Relaxed structures from a DFT study of gaseous PtOF; name: fluorooxoplatinum

They can include metastable forms and fragments. An ion may have rearranged or come apart. Learned potentials proposed many of the starting structures.

The neutral form of PtOF (1 F, 1 O and 1 Pt atoms, quartet), relaxed in ωB97X-D3(BJ):
3
pbc="F F F"
Pt -0.029 -0.043 -0.012
O -0.991 -1.45 -0.375
F 1.02 1.493 0.387

The cation of PtOF (1 F, 1 O and 1 Pt atoms, charge +1, triplet), relaxed in ωB97X-D3(BJ):
3
pbc="F F F"
Pt -0.007 -0.15 0.323
O -0.888 -1.271 -0.551
F 0.894 1.421 0.228

The anion of PtOF (1 F, 1 O and 1 Pt atoms, charge -1, triplet), relaxed in ωB97X-D3(BJ):
3
pbc="F F F"
Pt -0.036 -0.052 -0.013
O -1.027 -1.468 -0.353
F 1.063 1.519 0.366
